Relaxed surfaces of NbNi3 (Pmmn)

Miller indices refer to the conventional cell with roughly a = 5.1 Å, b = 4.2 Å, c = 4.5 Å. A slab's termination, or an adsorbate's site, needn't be the most stable one. Unless it was free, the lattice is the bulk crystal's, which may come from another functional.

A (001) slab (4 Nb and 12 Ni atoms), relaxed in RPBE:
16
Lattice="4.287 0 0 0 5.1577 0 0 0 22.4924" pbc="T T F"
Ni 0 1.279 7.461
Ni 0 3.879 7.461
Ni 2.144 0 8.069
Nb 2.144 2.579 8.285
Nb 0 0 9.603
Ni 0 2.579 9.819
Ni 2.144 1.304 10.508
Ni 2.144 3.854 10.508
Ni 0 1.275 11.984
Ni 0 3.883 11.984
Ni 2.144 0 12.674
Nb 2.144 2.579 12.889
Nb 0 0 14.208
Ni 0 2.579 14.424
Ni 2.144 1.3 15.031
Ni 2.144 3.858 15.031

A (001) slab with C added as an adsorbate (1 C, 8 Nb and 24 Ni atoms), relaxed in RPBE with the first 16 atoms held:
33
Lattice="4.287 5.1577 0 -4.287 5.1577 0 0 0 22.4924" pbc="T T F"
Ni 0 1.279 6.211
Ni 0 3.879 6.211
Ni 0 6.437 6.211
Ni 0 9.036 6.211
Ni -2.144 5.158 6.819
Ni 2.144 5.158 6.819
Nb -2.144 2.579 7.035
Nb 2.144 2.579 7.035
Nb 0 0 8.353
Nb 0 5.158 8.353
Ni 0 2.579 8.569
Ni 0 7.737 8.569
Ni -2.144 3.854 9.258
Ni 2.144 3.854 9.258
Ni -2.144 6.462 9.258
Ni 2.144 6.462 9.258
Ni 0.016 1.295 10.736
Ni -0.016 3.863 10.736
Ni -0.016 6.452 10.736
Ni 0.016 9.021 10.736
Ni 2.144 5.158 11.321
Ni -2.144 5.158 11.399
Nb -2.144 2.58 11.711
Nb 2.144 2.578 11.711
Nb 0.015 5.158 12.957
Nb 4.272 5.158 12.957
Ni 0 2.579 13.208
Ni 0 7.737 13.208
C 2.144 5.158 13.263
Ni -2.144 3.935 13.807
Ni -2.144 6.38 13.807
Ni 2.144 3.556 14.142
Ni 2.144 6.759 14.142

A (001) slab with C added as an adsorbate (1 C, 8 Nb and 24 Ni atoms), relaxed in RPBE with the first 16 atoms held:
33
Lattice="4.287 5.1577 0 -4.287 5.1577 0 0 0 22.4924" pbc="T T F"
Ni 0 1.279 6.211
Ni 0 3.879 6.211
Ni 0 6.437 6.211
Ni 0 9.036 6.211
Ni -2.144 5.158 6.819
Ni 2.144 5.158 6.819
Nb -2.144 2.579 7.035
Nb 2.144 2.579 7.035
Nb 0 0 8.353
Nb 0 5.158 8.353
Ni 0 2.579 8.569
Ni 0 7.737 8.569
Ni -2.144 3.854 9.258
Ni 2.144 3.854 9.258
Ni -2.144 6.462 9.258
Ni 2.144 6.462 9.258
Ni 0 3.896 10.737
Ni 0 6.445 10.679
Ni 0 9.068 10.727
Ni 0 1.301 10.767
Ni -2.152 5.152 11.446
Ni 2.152 5.152 11.446
Nb -2.09 7.735 11.64
Nb 2.09 7.735 11.64
Ni 0 2.502 13.037
Nb 0 5.38 12.966
Nb 0 10.3 12.99
Ni 0 7.893 13.368
Ni -2.134 6.473 13.791
Ni 2.134 6.473 13.791
Ni -1.913 3.864 13.858
Ni 1.913 3.864 13.858
C 0 3.792 14.33

A (001) slab (8 Nb and 24 Ni atoms), relaxed in RPBE with the first 16 atoms held:
32
Lattice="4.287 5.1577 0 -4.287 5.1577 0 0 0 22.4924" pbc="T T F"
Ni 0 1.279 6.211
Ni 0 3.879 6.211
Ni 0 6.437 6.211
Ni 0 9.036 6.211
Ni -2.144 5.158 6.819
Ni 2.144 5.158 6.819
Nb -2.144 2.579 7.035
Nb 2.144 2.579 7.035
Nb 0 0 8.353
Nb 0 5.158 8.353
Ni 0 2.579 8.569
Ni 0 7.737 8.569
Ni -2.144 3.854 9.258
Ni 2.144 3.854 9.258
Ni -2.144 6.462 9.258
Ni 2.144 6.462 9.258
Ni -0.001 1.275 10.735
Ni 0.001 3.882 10.735
Ni 0.001 6.433 10.735
Ni -0.001 9.04 10.735
Ni -2.144 5.158 11.424
Ni 2.144 5.158 11.423
Nb -2.144 2.581 11.64
Nb -2.144 7.734 11.64
Nb -4.284 5.158 12.96
Nb -0.003 5.158 12.96
Ni 0 2.579 13.179
Ni 0 7.737 13.179
Ni -2.144 3.858 13.782
Ni 2.144 3.859 13.78
Ni -2.144 6.457 13.782
Ni 2.144 6.457 13.78

A (001) slab with O added as an adsorbate (8 Nb, 24 Ni and 1 O atoms), relaxed in RPBE with the first 16 atoms held:
33
Lattice="4.287 5.1577 0 -4.287 5.1577 0 0 0 22.4924" pbc="T T F"
Ni 0 1.279 6.211
Ni 0 3.879 6.211
Ni 0 6.437 6.211
Ni 0 9.036 6.211
Ni -2.144 5.158 6.819
Ni 2.144 5.158 6.819
Nb -2.144 2.579 7.035
Nb 2.144 2.579 7.035
Nb 0 0 8.353
Nb 0 5.158 8.353
Ni 0 2.579 8.569
Ni 0 7.737 8.569
Ni -2.144 3.854 9.258
Ni 2.144 3.854 9.258
Ni -2.144 6.462 9.258
Ni 2.144 6.462 9.258
Ni -0.014 3.882 10.732
Ni -0.014 6.434 10.732
Ni 0.01 1.272 10.754
Ni 0.01 9.043 10.754
Ni -2.15 5.158 11.417
Ni 2.13 5.158 11.394
Nb 2.135 2.581 11.619
Nb 2.135 7.735 11.619
Nb 0.047 5.158 12.93
Ni -0.06 2.605 13.129
Nb 4.266 5.158 13.101
Ni -0.06 7.711 13.129
Ni 2.14 3.859 13.767
Ni 2.14 6.457 13.767
Ni -2.053 3.849 13.887
Ni -2.053 6.467 13.887
O -3.188 5.158 14.678

A (001) slab with O added as an adsorbate (8 Nb, 24 Ni and 1 O atoms), relaxed in RPBE with the first 16 atoms held:
33
Lattice="4.287 5.1577 0 -4.287 5.1577 0 0 0 22.4924" pbc="T T F"
Ni 0 1.279 6.211
Ni 0 3.879 6.211
Ni 0 6.437 6.211
Ni 0 9.036 6.211
Ni -2.144 5.158 6.819
Ni 2.144 5.158 6.819
Nb -2.144 2.579 7.035
Nb 2.144 2.579 7.035
Nb 0 0 8.353
Nb 0 5.158 8.353
Ni 0 2.579 8.569
Ni 0 7.737 8.569
Ni -2.144 3.854 9.258
Ni 2.144 3.854 9.258
Ni -2.144 6.462 9.258
Ni 2.144 6.462 9.258
Ni -0.002 1.266 10.747
Ni 0.002 6.411 10.721
Ni -0.002 9.029 10.698
Ni 0.005 3.852 10.781
Ni -2.157 5.169 11.442
Ni 2.163 5.17 11.442
Nb -2.121 7.743 11.616
Nb 2.108 7.752 11.602
Nb 0.008 5.198 12.949
Nb 0.003 10.27 13.048
Ni -0.006 2.652 13.146
Ni 0.018 7.721 13.249
Ni 2.175 3.848 13.749
Ni -2.184 3.895 13.754
Ni -2.092 6.465 13.79
Ni 2.142 6.523 13.811
O -0.265 1.237 14.473
